Relaxed structures: Na on Ga2AsSb(110)

The contact is strained to fit the semiconductor's face, in one or more orientations, and the learned potential PET-MAD chose the terminations. DFT then relaxed each cell, with the semiconductor's middle held.

A periodic cell with two interfaces (As11Ga22Na20Sb13), relaxed in r2SCAN:
66
Lattice="4.1757 5.9053 0 -4.1757 5.9053 0 -1.5764 -0.1942 36.6701" pbc="T T T"
Ga 0 5.803 1.044
Sb -2.088 7.381 1.044
Sb 2.088 7.381 1.044
Ga 0 11.708 1.044
Ga -2.088 3.055 3.132
As 0 4.429 3.132
Ga -2.088 8.96 3.132
As 0 10.334 3.132
Ga -4.176 5.803 5.22
Ga 0 5.803 5.22
Sb -2.088 7.381 5.22
Sb 2.088 7.381 5.22
As -0.035 10.296 7.215
Ga -2.071 3.107 7.263
As 0.034 4.434 7.295
Ga -2.109 8.859 7.412
Ga -4.329 5.793 9.242
Ga 0.085 5.861 9.337
Sb 2.088 7.546 9.405
Sb -2.071 7.371 9.677
Na -2.262 4.349 10.709
Ga -1.248 10.454 11.234
As 0.507 4.808 11.598
Na -0.015 1.961 11.834
Na 0.812 7.641 12.174
Na -1.616 6.156 13.172
Sb 0.121 10.291 13.558
Na 1.358 4.542 14.508
Na -0.137 0.837 15.787
Na -1.957 4.131 15.972
Na -0.5 7.95 15.972
Na 0.312 4.254 18.38
Na 2.078 7.434 18.438
Na -2.26 6.866 18.741
Na -0.288 10.112 18.706
Na 0.22 6.917 21.259
Na -0.533 0.722 21.549
Na -2.065 4.089 21.48
Na -2.4 9.346 21.538
Sb -2.147 6.739 23.228
Sb -2.335 1.934 23.775
Na 0.253 5.081 24.553
Ga 0.153 1.94 24.657
Na -3.659 4.546 24.961
Na -1.313 7.291 26.285
Na -1.909 1.266 26.745
Ga 0.47 2.968 27.032
As -1.509 4.437 27.24
As -1.633 10.247 27.194
Ga -3.656 3.598 28.128
Sb -3.671 7.258 29.262
Ga -1.622 5.611 29.409
Ga 2.655 5.565 29.388
Sb 0.513 7.145 29.37
Ga 0.511 2.861 31.45
As -1.576 4.235 31.45
Ga 0.511 8.766 31.45
As -1.576 10.14 31.45
Ga -1.576 5.608 33.538
Ga 2.599 5.608 33.538
Sb -3.664 7.187 33.538
Sb 0.511 7.187 33.538
Ga -3.664 2.861 35.626
Ga 0.511 2.861 35.626
As -1.576 4.235 35.626
As -1.576 10.14 35.626

A periodic cell with two interfaces (As18Ga32Na31Sb19), relaxed in r2SCAN:
100
Lattice="4.1757 5.9053 0 -8.3514 5.9053 0 3.4666 1.3014 37.2347" pbc="T T T"
Ga -4.176 5.803 1.044
Ga 0 5.803 1.044
Ga 4.176 5.803 1.044
Sb -6.264 7.381 1.044
Sb -2.088 7.381 1.044
Sb 2.088 7.381 1.044
Ga -2.088 3.055 3.132
Ga 2.088 3.055 3.132
As -4.176 4.429 3.132
As 0 4.429 3.132
Ga -2.088 8.96 3.132
As -4.176 10.334 3.132
Ga -4.176 5.803 5.22
Ga 0 5.803 5.22
Ga 4.176 5.803 5.22
Sb -6.264 7.381 5.22
Sb -2.088 7.381 5.22
Sb 2.088 7.381 5.22
As -4.144 10.31 7.223
Ga 2.108 3.051 7.343
As -0.017 4.419 7.284
Ga -2.087 8.931 7.315
Ga -2.107 3.003 7.363
As -4.194 4.442 7.353
Ga 0.005 6.221 8.965
Ga 4.476 5.586 9.368
Ga -4.345 5.896 9.424
Sb 2.311 7.263 9.527
Sb -2.22 7.536 9.571
Sb -6.336 7.616 9.579
Na -1.91 4.355 10.524
Ga -2.815 10.007 11.252
Na 2.34 4.513 11.434
As -4.601 4.665 11.586
Na 0.212 7.724 11.779
Na -0.247 2.213 12.039
Na -5.528 7.204 12.522
As -0.164 5.001 12.83
Na -2.593 6.643 12.753
As -3.874 9.407 13.374
Na -1.252 10.208 14.547
Na 1.724 3.636 14.767
Na -1.811 3.842 14.989
Na 4.195 5.908 15.146
Na 0.187 6.632 15.248
Na -3.633 7.83 15.795
Na -6.251 6.983 17.937
Na 2.543 7.452 17.876
Na 0.347 4.41 18.081
Na -3.114 5.377 18.096
Na -0.895 8.332 18.223
Na 4.153 4.185 18.331
Na 2.029 5.397 20.754
Na -3.76 7.722 20.849
Na 1.91 9.432 20.81
Na 0.728 1.709 21.03
Na -1.653 10.515 21.093
Na -0.605 7.044 21.842
Sb -0.06 3.888 23.157
Na 3.267 4.212 23.488
Sb 2.514 7.298 23.485
Sb -2.268 8.892 23.721
Na -4.473 6.954 24.306
Na 0.761 9.697 24.405
Na -0.429 6.351 24.997
Na 5.385 5.609 25.446
Sb 1.263 2.929 25.626
Ga 2.954 7.986 26.325
As -0.176 11.323 26.706
Na -1.194 8.614 26.965
Na -4.499 8.501 27.244
Ga 1.782 10.007 27.549
Ga 1.439 4.637 27.741
As -0.657 5.868 27.819
As 3.585 5.956 27.796
Ga -1.916 11.252 28.511
Sb 1.31 2.934 29.837
Sb -2.816 8.722 29.799
Sb 1.323 8.736 29.876
Ga -5.087 7.124 30.029
Ga -0.742 7.087 29.961
Ga 3.421 7.164 29.954
Ga 1.379 4.357 32.015
As -0.709 5.731 32.015
As 3.467 5.731 32.015
Ga -2.797 10.262 32.015
Ga 1.379 10.262 32.015
As -0.709 11.636 32.015
Sb 1.379 2.778 34.103
Ga -4.885 7.104 34.103
Ga -0.709 7.104 34.103
Ga 3.467 7.104 34.103
Sb -2.797 8.683 34.103
Sb 1.379 8.683 34.103
Ga 1.379 4.357 36.191
Ga 5.554 4.357 36.191
As -0.709 5.731 36.191
As 3.467 5.731 36.191
Ga 1.379 10.262 36.191
As -0.709 11.636 36.191
